Relaxed structures from a DFT study of N on O's site next to a vacancy of O in Al2O3 (R-3c)

They can include metastable forms and reference structures, such as a clean host or a free molecule. Learned potentials proposed many of the starting structures, and made any amorphous part.

A periodic cell (Al76NO112, charge -1), relaxed in r2SCAN:
189
Lattice="4.7594 10.9914 -4.332 7.1392 -9.6175 -4.332 -11.8986 -1.3739 -4.332" pbc="T T T"
O -0.728 -1.491 -11.909
O 1.651 0.108 -11.909
O -0.925 1.375 -11.909
Al 0 -0.001 -11.074
Al 0.001 -2.751 -10.59
Al -2.377 1.375 -10.59
Al 2.379 1.374 -10.595
O -1.658 -5.396 -9.754
O 5.49 1.262 -9.752
O -3.843 -4.112 -9.733
O 0.92 -4.123 -9.745
O -1.649 -2.86 -9.743
O 3.105 -2.857 -9.748
O -4.027 -1.262 -9.747
O 0.728 -1.265 -9.746
O 5.487 -1.261 -9.748
O -1.458 -0.002 -9.746
O 3.301 -0.001 -9.75
O -4.025 1.263 -9.748
O 0.729 1.262 -9.748
O -1.651 2.859 -9.748
O 3.109 2.859 -9.749
O -3.835 4.122 -9.747
O 0.922 4.122 -9.745
O -1.653 5.389 -9.744
Al -4.769 -5.487 -8.894
Al -0.009 -5.5 -8.91
Al -2.379 -1.374 -8.903
Al 2.379 -1.373 -8.904
Al 7.139 -1.372 -8.904
Al 0 2.748 -8.905
Al 4.76 2.747 -8.909
Al -4.76 2.75 -8.904
Al -2.381 6.877 -8.909
Al -4.765 -8.238 -8.437
Al -2.384 -4.124 -8.422
Al 2.377 -4.123 -8.423
Al -4.761 0.002 -8.42
Al 0.003 0.001 -8.422
Al 4.759 -0.002 -8.426
Al 9.525 -0.003 -8.421
Al -2.381 4.124 -8.423
Al 2.384 4.12 -8.419
Al -4.767 8.246 -8.426
O -0.922 -9.618 -7.581
O -3.112 -8.354 -7.577
O -5.497 -6.756 -7.568
O -0.725 -6.757 -7.577
O -3.303 -5.489 -7.568
O 1.458 -5.493 -7.577
O -5.493 -4.23 -7.576
O -0.731 -4.233 -7.582
O 4.021 -4.229 -7.578
O -3.107 -2.637 -7.576
O 1.649 -2.638 -7.581
O 6.407 -2.633 -7.58
O -5.67 -1.376 -7.583
O -0.92 -1.375 -7.58
O 3.838 -1.376 -7.583
O 8.596 -1.365 -7.575
O -3.106 -0.112 -7.581
O 1.654 -0.114 -7.585
O 6.41 -0.11 -7.583
O -5.477 1.488 -7.581
O -0.732 1.485 -7.587
O 4.034 1.479 -7.594
O 8.792 1.484 -7.582
O -3.294 2.748 -7.58
O 1.457 2.747 -7.586
O 6.223 2.742 -7.587
O -5.477 4.007 -7.581
O -0.734 4.011 -7.589
O 4.04 4.014 -7.591
O 8.788 4.011 -7.58
O -7.863 5.598 -7.573
O -3.111 5.61 -7.582
O 1.648 5.607 -7.584
O -5.679 6.866 -7.58
O -0.925 6.872 -7.584
O -3.112 8.135 -7.584
Al -7.2 1.479 -6.815
Al -7.143 -6.869 -6.738
Al -2.379 -6.871 -6.742
Al 2.38 -6.869 -6.741
Al 0.001 -2.75 -6.736
Al -4.762 -2.746 -6.737
Al 4.757 -2.749 -6.738
Al 9.522 -2.745 -6.736
Al -2.377 1.373 -6.738
Al 2.385 1.375 -6.726
Al 7.143 1.373 -6.739
Al -4.762 5.491 -6.743
Al -0.007 5.495 -6.741
Al 4.763 5.491 -6.708
Al -2.381 9.621 -6.743
Al 2.382 -9.618 -6.26
Al -4.761 -5.498 -6.251
Al 0 -5.5 -6.258
Al 4.769 -5.501 -6.255
Al -2.378 -1.375 -6.254
Al 2.378 -1.37 -6.253
Al 7.138 -1.373 -6.254
Al -7.131 -1.338 -6.258
Al -9.577 2.72 -6.266
Al -4.758 2.744 -6.257
Al 0.002 2.745 -6.254
Al 4.765 2.744 -6.267
Al -2.385 6.872 -6.258
Al 7.13 6.867 -6.252
Al 2.379 6.855 -6.245
O 3.131 2.633 -5.458
O 3.111 -8.134 -5.415
O 0.925 -6.872 -5.417
O 5.676 -6.874 -5.416
O -1.65 -5.607 -5.414
O 3.111 -5.608 -5.415
O 7.841 -5.588 -5.371
O -8.79 -4.01 -5.416
O -4.033 -4.01 -5.411
O 0.727 -4.015 -5.413
O 5.481 -4.005 -5.41
O -1.459 -2.753 -5.413
O -6.219 -2.739 -5.416
O 3.297 -2.747 -5.413
O -8.791 -1.479 -5.419
O -4.027 -1.485 -5.412
O 0.726 -1.492 -5.416
O 5.486 -1.482 -5.414
O -6.4 0.119 -5.407
O -1.649 0.107 -5.416
O 3.109 0.108 -5.415
O -8.576 1.394 -5.388
O -3.832 1.373 -5.414
O 0.915 1.358 -5.443
O 5.69 1.37 -5.422
O -6.395 2.65 -5.407
O -1.649 2.637 -5.413
O -4.028 4.234 -5.414
O 5.5 4.218 -5.424
O 0.705 4.256 -5.447
O -1.469 5.504 -5.417
O 3.289 5.465 -5.405
O 5.488 6.744 -5.42
O 0.722 6.767 -5.42
O 3.107 8.343 -5.408
O 0.922 9.617 -5.415
Al 4.763 -8.244 -4.577
Al -2.381 -4.125 -4.567
Al 2.379 -4.125 -4.571
Al -9.52 0.01 -4.584
Al -4.762 0.003 -4.577
Al 0.007 0.002 -4.572
Al 4.754 0.008 -4.573
Al -2.378 4.126 -4.57
Al 2.332 4.072 -4.567
Al 4.765 8.206 -4.574
Al 2.38 -6.87 -4.091
Al -0.002 -2.753 -4.084
Al -4.759 -2.746 -4.09
Al 4.754 -2.742 -4.089
Al -7.133 1.371 -4.115
Al -2.378 1.371 -4.087
Al 0.005 5.497 -4.088
Al 2.374 1.405 -4.05
Al 4.697 5.379 -4.006
O 1.452 -0.023 -3.252
O 4.061 1.265 -3.257
O -3.112 2.858 -3.251
O 1.653 5.44 -3.252
O 1.652 -5.388 -3.249
O -0.924 -4.129 -3.24
O 3.836 -4.12 -3.247
O -3.11 -2.862 -3.248
O 1.651 -2.863 -3.25
O -5.487 -1.265 -3.246
O -0.734 -1.274 -3.246
O 4.032 -1.259 -3.248
O -3.302 -0.004 -3.248
O -0.74 1.246 -3.246
O -5.485 1.264 -3.248
N 1.697 2.896 -3.247
O -0.942 4.138 -3.248
Al 0.044 2.75 -2.453
Al -2.379 -1.38 -2.405
Al 2.383 -1.374 -2.409
Al 0.004 0 -1.921
O 0.92 -1.385 -1.078
O -1.651 -0.12 -1.08
O 0.718 1.472 -1.057
